Relaxed structures from a DFT study of these cases:
- tetrakis(dimethylamido)hafnium adsorbed on a full inhibitor layer of butylphosphonic acid (bound by BuPO3H2 → PC4H10O3* + H*; 3.8 per nm²) on bare C54-TiSi2(001)
- the reaction [C4H10O3P]H* + Hf(NMe2)4 → [C4H10O3P]Hf(NMe2)3* + HNMe2 (Hf(NMe2)4 = tetrakis(dimethylamido)hafnium) at a full inhibitor layer of butylphosphonic acid (bound by BuPO3H2 → PC4H10O3* + H*; 3.8 per nm²) on bare C54-TiSi2(001)
- the reaction Hf(NMe2)4 → C8H23HfN4* + H* (by C-H scission; Hf(NMe2)4 = tetrakis(dimethylamido)hafnium) at a full inhibitor layer of butylphosphonic acid (bound by BuPO3H2 → PC4H10O3* + H*; 3.8 per nm²) on bare C54-TiSi2(001)
- the reaction Hf(NMe2)4 → Hf(NMe2)3* + NMe2* (Hf(NMe2)4 = tetrakis(dimethylamido)hafnium) at a full inhibitor layer of butylphosphonic acid (bound by BuPO3H2 → PC4H10O3* + H*; 3.8 per nm²) on bare C54-TiSi2(001)
- tetrakis(dimethylamido)hafnium adsorbed on a full inhibitor layer of butylphosphonic acid (bound by BuPO3H2 → PC4H10O3* + H*; 3.8 per nm²), less one molecule per cell, on bare C54-TiSi2(001)
- the reaction [C4H9O3P]H* + Hf(NMe2)4 → [C4H9O3P]Hf(NMe2)3* + HNMe2 (Hf(NMe2)4 = tetrakis(dimethylamido)hafnium) at a full inhibitor layer of butylphosphonic acid (bound by BuPO3H2 → PC4H10O3* + H*; 3.8 per nm²), less one molecule per cell, on bare C54-TiSi2(001)
- the reaction Hf(NMe2)4 → C8H23HfN4* + H* (by C-H scission; Hf(NMe2)4 = tetrakis(dimethylamido)hafnium) at a full inhibitor layer of butylphosphonic acid (bound by BuPO3H2 → PC4H10O3* + H*; 3.8 per nm²), less one molecule per cell, on bare C54-TiSi2(001)

They can include metastable forms and reference structures, such as a clean host or a free molecule. Learned potentials proposed many of the starting structures, and made any amorphous part.

A slab (C24H66O18P6Si64Ti32), relaxed in r2SCAN+rVV10 with the first 48 atoms held:
210
Lattice="12.5473 0 0 -1.763 12.492 0 0 0 30" pbc="T T F"
Si 4.962 0.254 6
Ti 2.242 0.781 6
Si 12.07 1.307 6
Si 9.447 1.816 6
Ti 6.727 2.342 6
Si 4.008 2.869 6
Si 1.384 3.377 6
Ti 11.212 3.904 6
Si 8.493 4.43 6
Si 5.869 4.939 6
Ti 3.15 5.465 6
Si 0.43 5.992 6
Si 10.354 6.5 6
Ti 7.634 7.027 6
Si 4.915 7.553 6
Si 2.292 8.062 6
Ti -0.428 8.588 6
Si 9.4 9.115 6
Si 6.776 9.623 6
Ti 4.057 10.15 6
Si 1.338 10.676 6
Si -1.286 11.184 6
Ti 8.542 11.711 6
Si 5.822 12.238 6
Ti 0 0 8.127
Si 9.828 0.527 8.127
Si 7.204 1.035 8.127
Ti 4.485 1.562 8.127
Si 1.765 2.088 8.127
Si 11.689 2.596 8.127
Ti 8.97 3.123 8.127
Si 6.25 3.65 8.127
Si 3.627 4.158 8.127
Ti 0.907 4.684 8.127
Si 10.735 5.211 8.127
Si 8.112 5.719 8.127
Ti 5.392 6.246 8.127
Si 2.673 6.773 8.127
Si 0.049 7.281 8.127
Ti 9.877 7.808 8.127
Si 7.158 8.334 8.127
Si 4.534 8.842 8.127
Ti 1.815 9.369 8.127
Si -0.905 9.896 8.127
Si 9.019 10.404 8.127
Ti 6.299 10.931 8.127
Si 3.58 11.457 8.127
Si 0.956 11.965 8.127
Si 8.161 2.032 10.219
Ti 2.692 3.116 10.236
Si 9.872 4.248 10.223
Si 8.911 6.821 10.247
Ti 3.625 7.769 10.211
Si 0.924 8.23 10.249
Si 9.924 11.373 10.223
Si 0.918 1.035 10.282
Ti 10.746 1.555 10.35
Si 5.26 2.701 10.254
Si 0.004 3.607 10.26
Si 4.45 5.233 10.285
Si 1.845 5.665 10.316
Ti -0.86 6.24 10.251
Si 6.308 7.305 10.256
Si 10.814 8.836 10.251
Ti 8.055 9.413 10.309
Si 5.331 9.908 10.264
Si 2.749 10.363 10.314
Ti 0.066 10.893 10.305
Si 7.234 11.955 10.321
Si 3.569 0.542 10.369
Ti 7.171 4.666 10.403
Ti 4.489 12.479 10.392
Si 6.71 2.239 12.057
H 3.973 12.028 12.195
Si 10.22 3.168 12.272
Si -0.364 4.808 12.281
Si 4.033 6.477 12.335
Si 8.654 8.059 12.294
Si 2.982 8.936 12.313
Si 0.54 9.366 12.315
Si 9.604 12.482 12.26
Si 2.889 1.828 12.382
Si 2.121 4.292 12.42
Ti 9.58 5.646 12.407
Si 6.637 6.197 12.353
Si 11.247 7.568 12.359
Si 5.603 11.324 12.383
Si -0.465 12.349 12.385
Ti 4.761 3.961 12.55
Ti 5.767 8.646 12.479
Ti 10.487 10.091 12.531
Ti 2.054 11.549 12.519
Ti 0.281 2.278 12.589
Ti 1.375 6.898 12.593
Ti 8.886 0.914 12.672
Si 7.882 10.695 12.657
Si 8.008 3.948 13.189
H 4.135 9.579 13.178
H 4.039 2.093 13.369
H 7.483 0.015 13.498
H 10.739 6.63 13.631
H 8.84 5.288 13.984
O 12.053 2.056 14.404
O 7.903 10.448 14.404
O 9.637 1.207 14.494
O 4.986 4.086 14.541
O 6.104 8.685 14.474
O 10.693 9.923 14.459
O 2.365 11.411 14.451
O 1.389 6.803 14.557
O 7.463 3.743 14.778
H 8.738 7.758 14.78
H 10.664 4.622 15.093
H 1.067 10.191 15.06
P 7.266 9.295 15.224
P 10.885 1.601 15.303
H 3.65 4.864 15.26
P 6.061 3.398 15.425
H 6.274 0.488 15.522
O 3.644 7.533 15.54
O 5.864 1.938 15.602
O 8.359 8.202 15.566
O 0.416 9.65 15.556
O 4.578 11.969 15.572
P 2.392 6.65 15.693
H 3.552 8.566 15.747
P -1.006 10.341 15.66
O 2.888 5.173 15.817
P 3.18 11.293 15.776
O -0.841 11.829 15.813
H -0.386 4.17 15.873
C 11.088 4.295 16.047
H 10.511 12.478 15.999
O 11.315 0.414 16.188
O 3.393 9.875 16.214
C 10.47 2.95 16.433
H 9.379 3.016 16.468
H 8.771 5.7 16.594
H 4.127 0.78 16.747
H 11.266 6.324 16.653
H 5.871 10.429 16.687
H 6.076 5.319 16.835
C 6.822 9.912 16.828
H 1.198 11.969 16.847
C 6.096 4.237 17.009
H 10.902 8.503 17.015
C 2.252 12.215 17.004
C 10.865 5.397 17.079
H 0.975 7.882 17.084
C 10.842 9.591 17.125
H 9.777 9.84 17.128
H 7.562 10.672 17.102
C 1.579 6.984 17.242
H 10.816 2.635 17.422
H 7.073 4.005 17.443
H 0.893 6.152 17.427
C 9.411 5.608 17.475
H 6.044 8.024 17.543
H 4.013 4.093 17.577
C 6.715 8.818 17.892
H 4.979 2.703 18.022
C 4.989 3.795 17.966
H 11.458 5.186 17.978
H 7.696 8.355 18.036
H 9.04 4.777 18.078
H 9.292 6.518 18.067
H 3.179 8.046 18.209
H 4.801 11.796 18.252
C 2.544 7.177 18.41
H 0.045 9.91 18.355
C -1.039 10.068 18.413
H 5.994 0.933 18.482
H 3.21 6.31 18.494
H -1.182 11.15 18.509
C 2.661 11.951 18.455
H 2.55 10.882 18.676
C 4.077 12.393 18.813
H 5.161 9.666 19.104
H 1.95 12.475 19.105
C 6.208 9.367 19.22
H 5.216 5.461 19.305
C 5.181 4.367 19.365
H 6.759 10.281 19.47
H 1.083 8.201 19.595
H 11.156 8.288 19.566
C 10.955 9.363 19.646
C 1.798 7.381 19.723
H 9.863 9.469 19.659
H 6.157 4.054 19.754
H 1.201 6.489 19.945
H 3.1 4.274 19.97
H 5.793 7.443 20.129
C 4.078 3.932 20.319
C 4.351 12.278 20.305
H 4.036 2.843 20.392
C 6.346 8.359 20.351
H 7.14 0.071 20.55
H 7.394 8.083 20.499
H 3.309 8.595 20.684
H 4.199 11.254 20.656
H 5.441 0.43 20.878
C 2.73 7.69 20.884
H 0.084 9.833 20.943
C -1.007 9.911 20.94
H 3.44 6.875 21.046
H -1.258 10.967 21.062
H 4.231 4.329 21.325
H 5.965 8.755 21.294
H 2.179 7.843 21.813
H 11.165 9.374 21.812

A slab (C24H66O18P6Si64Ti32), relaxed in r2SCAN+rVV10 with the first 48 atoms held:
210
Lattice="12.5473 0 0 -1.763 12.492 0 0 0 30" pbc="T T F"
Si 4.962 0.254 6
Ti 2.242 0.781 6
Si 12.07 1.307 6
Si 9.447 1.816 6
Ti 6.727 2.342 6
Si 4.008 2.869 6
Si 1.384 3.377 6
Ti 11.212 3.904 6
Si 8.493 4.43 6
Si 5.869 4.939 6
Ti 3.15 5.465 6
Si 0.43 5.992 6
Si 10.354 6.5 6
Ti 7.634 7.027 6
Si 4.915 7.553 6
Si 2.292 8.062 6
Ti -0.428 8.588 6
Si 9.4 9.115 6
Si 6.776 9.623 6
Ti 4.057 10.15 6
Si 1.338 10.676 6
Si -1.286 11.184 6
Ti 8.542 11.711 6
Si 5.822 12.238 6
Ti 0 0 8.127
Si 9.828 0.527 8.127
Si 7.204 1.035 8.127
Ti 4.485 1.562 8.127
Si 1.765 2.088 8.127
Si 11.689 2.596 8.127
Ti 8.97 3.123 8.127
Si 6.25 3.65 8.127
Si 3.627 4.158 8.127
Ti 0.907 4.684 8.127
Si 10.735 5.211 8.127
Si 8.112 5.719 8.127
Ti 5.392 6.246 8.127
Si 2.673 6.773 8.127
Si 0.049 7.281 8.127
Ti 9.877 7.808 8.127
Si 7.158 8.334 8.127
Si 4.534 8.842 8.127
Ti 1.815 9.369 8.127
Si -0.905 9.896 8.127
Si 9.019 10.404 8.127
Ti 6.299 10.931 8.127
Si 3.58 11.457 8.127
Si 0.956 11.965 8.127
Si 8.158 2.037 10.226
Ti 2.686 3.122 10.228
Si 9.87 4.248 10.235
Ti 3.616 7.782 10.205
Si 9.938 11.358 10.219
Si 0.914 1.039 10.281
Ti 10.746 1.549 10.346
Si 5.252 2.71 10.253
Si -0.003 3.607 10.263
Si 4.44 5.242 10.279
Si 1.84 5.67 10.311
Ti -0.863 6.237 10.258
Si 8.914 6.816 10.257
Si 6.304 7.312 10.262
Si 0.917 8.24 10.257
Si 10.818 8.833 10.264
Ti 8.064 9.402 10.306
Si 5.334 9.902 10.263
Si 2.753 10.36 10.304
Ti 0.071 10.891 10.312
Si 7.243 11.944 10.309
Si 3.567 0.556 10.355
Ti 7.165 4.667 10.406
Ti 4.493 12.479 10.388
Si 6.695 2.237 12.061
H 3.984 12.038 12.155
Si 9.598 12.467 12.245
Si 10.206 3.142 12.277
Si -0.378 4.799 12.291
Si 4.029 6.511 12.318
Si 8.671 8.056 12.301
Si 2.985 8.944 12.326
Si 0.557 9.376 12.339
Si 2.885 1.85 12.377
Si 2.106 4.286 12.414
Ti 9.562 5.636 12.435
Si 6.64 6.204 12.357
Si 11.25 7.557 12.373
Si 5.588 11.31 12.379
Si -0.46 12.352 12.379
Ti 4.735 3.989 12.539
Ti 5.758 8.654 12.499
Ti 2.078 11.586 12.471
Ti 8.867 0.881 12.65
Ti 0.276 2.27 12.591
Ti 1.381 6.895 12.584
Ti 10.497 10.088 12.565
Si 7.875 10.679 12.615
Si 7.996 3.915 13.215
H 4.154 9.634 13.152
H 4.03 2.152 13.363
H 5.695 12.465 13.52
H 10.739 6.603 13.644
H 8.874 5.235 14.037
O 2.54 11.69 14.348
O 9.7 1.02 14.448
O 12.076 2.003 14.416
O 7.951 10.405 14.352
O 4.951 4.254 14.534
O 1.433 6.702 14.519
O 6.083 8.727 14.505
O 10.735 9.929 14.486
O 7.395 3.736 14.799
H 8.602 7.647 14.863
H 4.124 5.79 15.131
P 7.268 9.323 15.23
P 10.864 1.591 15.277
H 10.102 3.79 15.283
O 5.65 1.969 15.382
P 5.951 3.428 15.371
O 0.484 9.812 15.503
H 6.217 0.653 15.611
O 3.799 6.615 15.558
O 8.3 8.187 15.622
P 3.172 11.451 15.712
P 2.245 6.737 15.815
P -1.017 10.219 15.762
O 4.565 12.139 15.8
H 0.877 9.003 15.932
O 3.563 9.975 15.966
C 10.229 3.051 16.083
H 2.189 4.426 16.247
H 2.906 9.239 16.192
O -1.046 11.664 16.171
H 10.375 12.472 16.24
O 11.284 0.598 16.377
H 9.223 2.81 16.429
H 11.124 5.647 16.453
O 2.026 8.024 16.578
H 6.01 10.68 16.634
H 1.075 12.036 16.641
H 0.704 5.218 16.735
H 10.911 8.122 16.71
C 1.789 5.301 16.776
C 6.938 10.125 16.786
H 8.73 5.165 16.913
H 7.73 10.876 16.88
H -0.393 3.466 16.951
C 5.939 4.069 17.047
C 2.106 12.102 16.995
H 4.121 0.674 17.061
H 6.345 5.086 17.059
H 5.87 7.543 17.137
C 10.927 9.154 17.076
C 11.101 3.633 17.192
H 4.88 4.146 17.322
H 9.885 9.435 17.252
C 10.847 5.129 17.381
C 9.402 5.47 17.72
H 7.731 3.112 17.774
H 6.292 2.129 17.91
H 9.268 6.545 17.858
H 4.794 8.683 17.898
C 6.668 3.15 18.028
C 5.765 8.191 18.014
C 6.875 9.233 18.024
H 10.914 3.093 18.126
C 2.281 5.36 18.221
H 11.511 5.511 18.165
H 3.344 5.623 18.24
H 7.837 8.726 18.159
H 0.215 8.91 18.184
H 2.048 10.335 18.229
H 4.416 11.222 18.302
C 2.267 11.401 18.347
C -0.799 9.284 18.359
H 2.648 3.257 18.487
H 9.085 4.968 18.639
H -0.703 10.343 18.62
H 1.764 6.176 18.738
H 1.019 3.749 18.89
H 6.747 9.885 18.896
C 2.069 4.052 18.973
C 3.638 11.558 18.994
H 1.502 11.794 19.026
H 5.595 0.13 19.174
H 5.036 6.577 19.288
C 5.794 7.362 19.29
H 11.019 7.473 19.264
H 6.769 6.884 19.417
C 6.522 3.586 19.479
C 11.142 8.527 19.535
H 6.833 4.629 19.578
H 10.135 8.911 19.735
H 5.461 3.557 19.755
H 3.585 9.708 20.114
H 8.396 2.755 20.181
H 5.62 7.989 20.169
C 3.743 10.775 20.296
H 7.023 1.667 20.363
C 7.332 2.713 20.428
C 2.457 4.164 20.441
H 3.493 4.494 20.549
H 0.456 8.238 20.607
C -0.545 8.639 20.787
H 4.724 10.893 20.76
H 2.353 3.21 20.96
H 1.828 4.896 20.953
H 2.99 11.102 21.017
H -0.43 9.683 21.089
H 7.217 3.033 21.465
H -0.978 8.094 21.627

A slab (C32H90HfN4O18P6Si64Ti32), relaxed in r2SCAN+rVV10 with the first 48 atoms held:
247
Lattice="12.5473 0 0 -1.763 12.492 0 0 0 32.5" pbc="T T F"
Si 4.962 0.254 6
Ti 2.242 0.781 6
Si 12.07 1.307 6
Si 9.447 1.816 6
Ti 6.727 2.342 6
Si 4.008 2.869 6
Si 1.384 3.377 6
Ti 11.212 3.904 6
Si 8.493 4.43 6
Si 5.869 4.939 6
Ti 3.15 5.465 6
Si 0.43 5.992 6
Si 10.354 6.5 6
Ti 7.634 7.027 6
Si 4.915 7.553 6
Si 2.292 8.062 6
Ti -0.428 8.588 6
Si 9.4 9.115 6
Si 6.776 9.623 6
Ti 4.057 10.15 6
Si 1.338 10.676 6
Si -1.286 11.184 6
Ti 8.542 11.711 6
Si 5.822 12.238 6
Ti 0 0 8.127
Si 9.828 0.527 8.127
Si 7.204 1.035 8.127
Ti 4.485 1.562 8.127
Si 1.765 2.088 8.127
Si 11.689 2.596 8.127
Ti 8.97 3.123 8.127
Si 6.25 3.65 8.127
Si 3.627 4.158 8.127
Ti 0.907 4.684 8.127
Si 10.735 5.211 8.127
Si 8.112 5.719 8.127
Ti 5.392 6.246 8.127
Si 2.673 6.773 8.127
Si 0.049 7.281 8.127
Ti 9.877 7.808 8.127
Si 7.158 8.334 8.127
Si 4.534 8.842 8.127
Ti 1.815 9.369 8.127
Si -0.905 9.896 8.127
Si 9.019 10.404 8.127
Ti 6.299 10.931 8.127
Si 3.58 11.457 8.127
Si 0.956 11.965 8.127
Si 8.174 2.034 10.22
Si 9.875 4.245 10.23
Ti 3.608 7.792 10.207
Si 5.33 9.911 10.248
Si 9.927 11.345 10.239
Si 3.567 0.52 10.324
Si 0.95 0.991 10.304
Ti 10.761 1.544 10.341
Si 5.232 2.693 10.257
Ti 2.668 3.113 10.292
Si -0.005 3.62 10.267
Si 4.443 5.247 10.272
Si 1.809 5.731 10.27
Ti -0.875 6.261 10.274
Si 8.909 6.825 10.255
Si 6.304 7.3 10.254
Si 0.873 8.3 10.29
Si 10.808 8.859 10.292
Ti 8.041 9.404 10.306
Si 2.748 10.387 10.313
Ti 0.059 10.903 10.258
Si 7.26 11.949 10.309
Ti 7.156 4.663 10.38
Ti 4.504 12.483 10.381
Si 6.694 2.199 12.036
H 4.001 12.056 12.162
Si 10.157 3.147 12.285
Si 2.139 4.487 12.325
Si -0.404 4.796 12.306
Si 4.027 6.487 12.318
Si 8.675 8.074 12.304
Si 2.956 8.962 12.311
Si 9.638 12.48 12.262
Si 2.901 1.728 12.399
Ti 9.531 5.626 12.422
Si 6.609 6.166 12.352
Si 11.228 7.574 12.405
Ti 5.759 8.642 12.443
Si 0.512 9.564 12.388
Si 5.61 11.309 12.362
Si -0.417 12.19 12.396
Ti 4.799 3.981 12.498
Ti 2.109 11.61 12.542
Ti 0.345 2.285 12.573
Ti 1.345 6.97 12.571
Si 7.892 10.684 12.639
Ti 8.889 0.882 12.656
Ti 10.503 10.113 12.684
H 4.156 9.627 13.111
Si 7.88 3.966 13.166
H 4.091 2.067 13.311
H 7.476 0.006 13.481
H 1.895 2.29 13.6
H 10.684 6.575 13.64
H 8.773 5.248 14.006
O 6.1 8.609 14.425
O 7.883 10.4 14.394
O 2.551 11.638 14.438
O 9.677 1.009 14.535
O 12.077 1.952 14.455
O 4.919 4.08 14.55
O 1.343 6.908 14.561
H 8.669 7.638 14.743
O 10.64 10.166 14.75
O 7.374 3.658 14.776
H 0.646 10.175 14.812
H 9.747 3.751 15.13
H 3.62 4.748 15.137
P 7.251 9.225 15.182
P 10.813 1.715 15.26
O 5.698 1.805 15.373
P 5.961 3.27 15.365
H 6.35 0.413 15.531
H 1.892 0.526 15.512
O 3.719 7.295 15.494
O 8.346 8.133 15.528
H 3.686 8.342 15.534
H 2.987 2.036 15.553
O 2.751 5.029 15.562
P 2.383 6.542 15.605
P 3.339 11.181 15.682
O 4.73 11.917 15.681
O 3.583 9.712 15.776
O 0.41 10.101 15.766
H -0.43 4.232 15.9
H 10.67 6.075 15.87
C 2.182 1.451 16.001
C 10.224 3.228 15.961
P -1.138 10.237 16.051
H 9.906 12.478 16.285
O 11.197 0.821 16.544
C 11.264 4.145 16.584
H -1.068 7.985 16.648
H 5.727 10.128 16.628
H 9.42 2.976 16.658
H 8.556 5.137 16.693
C 10.677 5.536 16.824
C 6.766 9.836 16.774
H 6.219 7.05 16.944
H 7.322 10.758 16.944
O -1.378 11.531 16.854
H 1.414 11.832 16.907
N 1.6 1.808 17.076
C 5.969 3.886 17.058
H 6.518 4.829 17.099
H 9.979 8.723 17.147
C 11.061 8.866 17.141
H 0.738 6.185 17.231
C 1.643 6.8 17.207
H 1.318 7.845 17.228
C 2.465 11.734 17.163
H 2.995 3.375 17.317
H 1.293 3.854 17.311
H 4.93 4.126 17.312
H 4.607 0.237 17.409
C 9.269 5.564 17.4
H 11.64 3.706 17.512
H 11.342 6.084 17.491
C 1.995 3.094 17.646
H 8.953 6.591 17.587
H 4.953 8.01 17.655
H 7.56 2.604 17.773
C 5.971 7.65 17.826
H 5.963 1.921 17.925
C 6.89 8.85 17.93
C 6.526 2.853 18.041
H 7.923 8.511 18.039
H 2.436 9.754 17.994
H 9.127 10.533 18.06
H 3.023 5.488 18.22
H 9.193 5.011 18.341
H 4.743 10.566 18.341
C 2.606 10.776 18.348
C 2.56 6.468 18.38
H 3.38 7.187 18.413
Hf 0.283 0.536 18.555
C -0.95 9.046 18.564
H 0.145 9.072 18.561
H 10.085 1.695 18.717
H 1.957 3.06 18.731
H 3.419 1.45 18.811
H 6.644 9.382 18.852
H -1.266 10.02 18.948
C 3.956 10.842 19.047
H 10.292 3.409 19.119
H 5.382 5.95 19.061
C 6.048 6.812 19.092
C 8.876 10.797 19.086
H 1.807 10.995 19.063
H 7.821 11.107 19.109
H 7.064 6.441 19.248
H -0.974 7.011 19.3
H 4.167 11.877 19.338
N 12.001 2.193 19.449
C 10.564 2.386 19.415
H 10.031 7.827 19.395
C 6.477 3.299 19.497
C 11.108 7.972 19.534
H 7.135 4.161 19.639
H 0.942 5.829 19.632
N 9.72 11.848 19.572
H 5.465 3.648 19.735
C 1.83 6.464 19.715
H 8.95 9.885 19.7
N 1.911 0.317 19.78
C 3.172 1.039 19.786
H 1.465 7.475 19.928
H 5.78 7.41 19.968
H 3.816 8.897 19.989
H 3.994 0.372 20.075
H 7.846 1.767 20.196
H -0.125 4.122 20.213
C 4.012 9.937 20.268
H 6.146 1.365 20.418
H 10.124 2.22 20.409
H 3.169 1.863 20.52
C 6.869 2.182 20.455
C 0.024 3.057 20.455
H 1.094 2.884 20.58
H 3.063 4.958 20.665
H 4.987 9.972 20.761
C 2.7 5.971 20.862
C 9.323 12.156 20.934
H 3.574 6.611 21.002
C -1.16 8.338 20.985
H 3.256 10.224 21.005
H -0.821 11.426 21.047
C 0.065 12.052 21.024
H 8.25 12.393 20.995
H -0.101 8.558 21.144
H 0.943 11.398 21.136
H 11.649 0.506 21.337
H 10.824 9.229 21.273
H 12.096 2.895 21.437
H 6.917 2.536 21.487
H 9.491 11.291 21.597
H 11.108 7.53 21.664
H 2.146 5.95 21.802
H 1.812 0.226 21.901

A slab (C32H90HfN4O18P6Si64Ti32), relaxed in r2SCAN+rVV10 with the first 48 atoms held:
247
Lattice="12.5473 0 0 -1.763 12.492 0 0 0 32.5" pbc="T T F"
Si 4.962 0.254 6
Ti 2.242 0.781 6
Si 12.07 1.307 6
Si 9.447 1.816 6
Ti 6.727 2.342 6
Si 4.008 2.869 6
Si 1.384 3.377 6
Ti 11.212 3.904 6
Si 8.493 4.43 6
Si 5.869 4.939 6
Ti 3.15 5.465 6
Si 0.43 5.992 6
Si 10.354 6.5 6
Ti 7.634 7.027 6
Si 4.915 7.553 6
Si 2.292 8.062 6
Ti -0.428 8.588 6
Si 9.4 9.115 6
Si 6.776 9.623 6
Ti 4.057 10.15 6
Si 1.338 10.676 6
Si -1.286 11.184 6
Ti 8.542 11.711 6
Si 5.822 12.238 6
Ti 0 0 8.127
Si 9.828 0.527 8.127
Si 7.204 1.035 8.127
Ti 4.485 1.562 8.127
Si 1.765 2.088 8.127
Si 11.689 2.596 8.127
Ti 8.97 3.123 8.127
Si 6.25 3.65 8.127
Si 3.627 4.158 8.127
Ti 0.907 4.684 8.127
Si 10.735 5.211 8.127
Si 8.112 5.719 8.127
Ti 5.392 6.246 8.127
Si 2.673 6.773 8.127
Si 0.049 7.281 8.127
Ti 9.877 7.808 8.127
Si 7.158 8.334 8.127
Si 4.534 8.842 8.127
Ti 1.815 9.369 8.127
Si -0.905 9.896 8.127
Si 9.019 10.404 8.127
Ti 6.299 10.931 8.127
Si 3.58 11.457 8.127
Si 0.956 11.965 8.127
Si 8.171 2.041 10.212
Si 9.868 4.247 10.221
Si 8.901 6.828 10.248
Ti 3.608 7.791 10.208
Si 9.938 11.342 10.233
Si 3.57 0.513 10.337
Si 0.953 0.993 10.291
Ti 10.761 1.545 10.334
Si 5.231 2.692 10.251
Ti 2.673 3.104 10.288
Si -0.002 3.622 10.256
Si 4.441 5.254 10.279
Si 1.809 5.727 10.278
Ti -0.881 6.263 10.265
Si 6.3 7.31 10.262
Si 0.887 8.277 10.283
Si 10.811 8.857 10.299
Ti 8.051 9.404 10.305
Si 5.325 9.907 10.256
Si 2.746 10.38 10.322
Ti 0.067 10.894 10.271
Si 7.256 11.946 10.295
Ti 7.153 4.664 10.413
Ti 4.499 12.482 10.383
Si 6.686 2.199 12.024
H 3.98 12.029 12.194
Si 9.641 12.485 12.246
Si 10.192 3.155 12.266
Si 2.155 4.46 12.326
Si -0.389 4.81 12.28
Si 4.028 6.502 12.338
Si 8.694 8.077 12.296
Si 2.964 8.945 12.322
Si 2.897 1.727 12.4
Ti 9.525 5.622 12.399
Si 6.591 6.189 12.364
Si 11.229 7.56 12.417
Si 0.519 9.479 12.369
Si 5.601 11.31 12.357
Si -0.427 12.232 12.387
Ti 0.352 2.302 12.547
Ti 4.791 3.977 12.505
Ti 5.76 8.657 12.476
Ti 8.882 0.886 12.588
Ti 1.358 6.938 12.601
Si 7.899 10.704 12.584
Ti 2.072 11.575 12.558
Ti 10.526 10.116 12.691
H 4.161 9.651 13.103
Si 7.949 3.893 13.166
H 4.094 1.991 13.319
H 7.497 0.05 13.426
H 1.893 2.312 13.597
H 10.679 6.576 13.641
H 8.705 5.265 13.956
O 7.984 10.413 14.331
O 12.027 2.039 14.421
O 9.645 1.041 14.492
O 4.929 3.969 14.527
O 6.089 8.747 14.491
O 1.399 6.765 14.587
O 2.354 11.475 14.553
H 8.523 7.541 14.698
O 7.404 3.612 14.77
H 10.478 4.388 14.757
O 10.746 10.208 14.781
P 10.82 1.635 15.24
H 3.525 4.573 15.226
P 7.317 9.291 15.173
H 0.957 10.357 15.168
H 6.384 0.248 15.335
H 1.533 0.758 15.364
P 5.992 3.22 15.372
O 4.743 11.743 15.37
O 5.795 1.745 15.469
O 8.335 8.116 15.472
H 3.193 1.577 15.628
O 3.748 7.103 15.594
H 3.722 8.138 15.577
P 3.361 11.031 15.647
H 11.923 4.268 15.707
O 2.711 4.864 15.726
P 2.377 6.395 15.685
C 10.832 4.289 15.784
H 10.466 6.359 15.836
O 3.553 9.561 15.751
O 0.497 9.776 15.814
H 9.778 12.148 15.806
C 2.241 1.232 16.039
P -1.027 10.077 16.084
O 11.33 0.486 16.275
C 10.322 2.958 16.328
H 8.274 5.235 16.31
H 9.231 2.938 16.35
C 10.388 5.53 16.542
H -1.039 7.808 16.629
H 6.197 10.638 16.689
C 7.101 10.03 16.776
H 9.942 8.535 16.885
H 7.933 10.735 16.876
C 5.92 3.96 17.013
H 6.363 4.958 16.975
O -1.146 11.32 16.963
C 8.98 5.484 17.101
H 6.279 7.271 17.148
C 11.009 8.672 17.066
H 4.835 0.272 17.194
H 4.856 4.116 17.224
H 1.376 7.824 17.216
C 2.856 11.694 17.237
N 1.953 1.344 17.272
H 10.699 2.735 17.331
H 0.651 6.216 17.281
C 1.605 6.753 17.251
H 11.088 5.746 17.351
H 1.778 11.581 17.357
H 0.761 3.451 17.531
H 8.689 6.451 17.514
H 3.82 2.289 17.569
H 5.056 8.398 17.672
H 7.6 2.893 17.87
H 8.888 4.738 17.895
C 6.034 7.986 17.94
H 9.512 0.704 17.952
C 7.071 9.096 17.977
H 4.515 10.511 18.002
C 2.957 1.945 18.141
H 6.055 2.124 18.118
C 6.55 3.098 18.106
H 8.063 8.657 18.119
H -0.577 4.302 18.31
Hf 0.051 0.336 18.367
H 2.712 5.338 18.44
H 3.424 6.94 18.379
C 3.628 11.022 18.387
C 0.217 3.559 18.47
C 2.473 6.408 18.458
C 11.298 8.788 18.563
H 2.523 2.776 18.694
H -0.169 8.815 18.729
H 3.01 10.229 18.822
H 7.023 11.805 18.757
C 9.513 0.127 18.878
H 3.271 1.199 18.873
N 12.207 2.308 18.939
H 6.893 9.71 18.865
H 10.906 9.741 18.931
H 0.631 10.771 18.918
H 6.596 0.172 19.038
H 11.118 6.701 19.103
H 0.893 4.005 19.218
H 9.625 7.603 19.226
N 9.073 12.121 19.205
H 5.335 6.414 19.285
C 5.975 7.295 19.294
H 6.958 4.718 19.449
C 10.703 7.666 19.409
C 6.456 3.747 19.481
C 4.083 11.992 19.47
H 6.974 6.975 19.608
H 9.116 0.771 19.678
H 10.474 3.261 19.71
H 5.402 3.96 19.703
H 5.013 0.142 19.779
H 0.789 6.33 19.789
C 1.797 6.758 19.778
H 1.668 7.845 19.837
C 0.509 11.21 19.906
N -0.488 12.256 19.894
C 11.317 2.629 20.043
H 5.599 7.98 20.06
H 1.484 11.601 20.231
H 8.346 10.474 20.333
H 8.118 2.71 20.404
H 5.5 10.643 20.401
C 8.996 11.357 20.436
H 10.908 1.732 20.506
C 7.059 2.902 20.593
H 0.244 10.402 20.607
H 6.557 1.936 20.675
H 9.984 11.016 20.741
C 4.661 11.283 20.684
H 11.843 3.205 20.822
C 10.952 7.875 20.897
H 2.69 5.175 20.955
C 2.575 6.262 20.988
H 3.576 6.699 21.021
H -0.526 7.932 21.114
C 1.251 0.417 21.189
H 0.488 1.192 21.232
H 10.494 8.803 21.245
H 3.908 10.648 21.16
H 8.574 11.959 21.26
H 2.223 0.884 21.416
H 5.025 11.991 21.432
H 10.536 7.056 21.488
H 6.98 3.404 21.56
H 2.068 6.514 21.921
H -0.714 12.187 21.995
